Relaxed structures from a DFT study of one K atom on free-standing pristine hexagonal bilayer SiO2

They can include metastable forms and reference structures, such as a clean host or a free molecule. Learned potentials proposed many of the starting structures, and made any amorphous part.

A slab (KO56Si28, net moment 1 μB), relaxed in r2SCAN+rVV10:
85
Lattice="13.1546 4.5569 0 -10.5236 9.1137 0 0 0 18" pbc="T T F"
O -1.311 2.305 6.149
O 1.322 2.328 6.149
O 10.507 4.593 6.149
O -7.906 9.149 6.149
O 1.319 11.438 6.149
O 3.952 11.415 6.149
O 3.953 2.304 6.155
O 6.583 2.326 6.163
O -5.277 4.593 6.163
O -0.015 4.595 6.155
O 5.248 4.593 6.164
O -6.57 6.882 6.155
O -3.94 6.859 6.164
O -1.31 6.884 6.164
O 1.321 6.859 6.163
O 3.952 6.882 6.164
O 6.582 6.86 6.164
O 9.212 6.884 6.155
O -2.647 9.149 6.164
O 2.616 9.148 6.155
O -1.312 11.416 6.155
Si 2.631 1.555 6.681
Si -0.001 3.075 6.681
Si 5.261 3.075 6.698
Si -5.262 6.112 6.698
Si -0.002 6.112 6.698
Si 5.26 6.112 6.701
Si 10.522 6.113 6.681
Si -7.894 7.63 6.681
Si -2.632 7.631 6.701
Si 2.63 7.63 6.698
Si 7.891 7.631 6.698
Si -2.633 10.668 6.698
Si 2.629 10.668 6.681
Si -0.002 12.188 6.681
O 2.626 1.551 8.3
O 0 3.069 8.3
O 5.253 3.068 8.312
O -5.272 6.116 8.312
O 0 6.103 8.312
O 5.26 6.112 8.314
O 10.527 6.111 8.3
O -7.899 7.632 8.3
O -2.632 7.631 8.315
O 2.629 7.64 8.312
O 7.9 7.627 8.312
O -2.625 10.674 8.312
O 2.628 10.673 8.3
O 0.002 12.191 8.3
Si 2.637 1.556 9.9
Si 0.002 3.081 9.9
Si 5.261 3.075 9.92
Si -5.262 6.111 9.92
Si -0.002 6.113 9.92
Si 5.26 6.112 9.923
Si 10.518 6.118 9.901
Si -7.89 7.625 9.901
Si -2.632 7.631 9.923
Si 2.63 7.629 9.92
Si 7.89 7.631 9.92
Si -2.633 10.668 9.92
Si 2.626 10.662 9.901
Si -0.009 12.187 9.901
O -1.29 2.273 10.475
O 1.293 2.272 10.475
O 3.942 2.305 10.464
O 6.576 2.315 10.465
O -5.264 4.593 10.465
O 0.004 4.586 10.464
O 5.249 4.591 10.466
O 10.57 4.595 10.475
O -6.587 6.87 10.464
O -3.954 6.879 10.466
O -1.321 6.862 10.466
O 1.314 6.87 10.465
O 3.95 6.882 10.466
O 6.583 6.862 10.466
O 9.216 6.874 10.464
O -7.943 9.147 10.475
O -2.622 9.151 10.466
O 2.623 9.156 10.464
O -1.314 11.436 10.464
O 1.336 11.472 10.475
O 3.919 11.468 10.475
K -0.001 0.036 11.851

A slab (KO56Si28, net moment 1 μB), relaxed in r2SCAN+rVV10:
85
Lattice="13.1546 4.5569 0 -10.5236 9.1137 0 0 0 18" pbc="T T F"
O 3.92 2.336 6.85
O -5.209 4.555 6.845
O 0.053 4.565 6.849
O 5.32 4.559 6.847
O -6.6 6.784 6.849
O -1.342 6.795 6.845
O 3.918 6.783 6.847
O 9.17 6.786 6.849
O -3.971 6.877 6.845
O 1.288 6.884 6.846
O 6.545 6.884 6.847
O -2.585 9.112 6.845
O 2.692 9.107 6.85
O -3.978 11.344 6.846
O -1.352 11.436 6.849
O 1.27 2.207 6.86
O -1.337 2.309 6.854
O 10.607 4.555 6.86
O -7.858 9.116 6.855
O 1.297 11.359 6.854
O 3.904 11.467 6.859
Si 2.644 1.53 7.381
Si 5.269 3.046 7.391
Si -0.004 3.057 7.38
Si -5.252 6.07 7.389
Si -0.003 6.09 7.389
Si 5.261 6.075 7.391
Si 10.506 6.083 7.38
Si -7.877 7.588 7.38
Si -2.633 7.595 7.388
Si 2.633 7.583 7.391
Si 7.88 7.598 7.39
Si -2.643 10.625 7.389
Si 2.632 10.615 7.38
Si -0.016 12.14 7.379
O 2.582 1.495 9
O -0.004 2.983 9
O 5.253 3.033 9.001
K 13.153 4.555 9.003
O 10.567 6.048 9
O -5.272 6.078 8.999
O 0 6.068 9
O 5.262 6.075 9.002
O -7.94 7.624 9
O -2.632 7.595 8.999
O 2.629 7.604 9.001
O 7.9 7.592 9.001
O -2.626 10.638 8.999
O 2.633 10.688 9
O 0.048 12.176 8.999
Si 2.644 1.531 10.62
Si 5.271 3.045 10.612
Si -0.004 3.056 10.619
Si -5.251 6.072 10.61
Si -0.004 6.088 10.61
Si 5.261 6.075 10.613
Si 10.505 6.083 10.62
Si -7.877 7.588 10.62
Si -2.632 7.594 10.609
Si 2.631 7.582 10.611
Si 7.88 7.6 10.611
Si -2.641 10.624 10.61
Si 2.633 10.615 10.62
Si -0.015 12.141 10.619
O -1.269 2.192 11.139
O 1.337 2.323 11.145
O -0.078 4.565 11.15
O 10.472 4.555 11.144
O -6.534 6.899 11.15
O -7.993 9.116 11.139
O -1.284 11.322 11.149
O 3.973 11.35 11.146
O 1.366 11.478 11.139
O 3.986 2.223 11.152
O 6.613 2.337 11.154
O 5.198 4.558 11.155
O -3.908 6.772 11.152
O 1.348 6.774 11.154
O 6.606 6.78 11.155
O -1.282 6.901 11.153
O 3.978 6.889 11.155
O 9.235 6.9 11.151
O -2.705 9.111 11.153
O 2.561 9.107 11.151
O 7.821 9.115 11.154
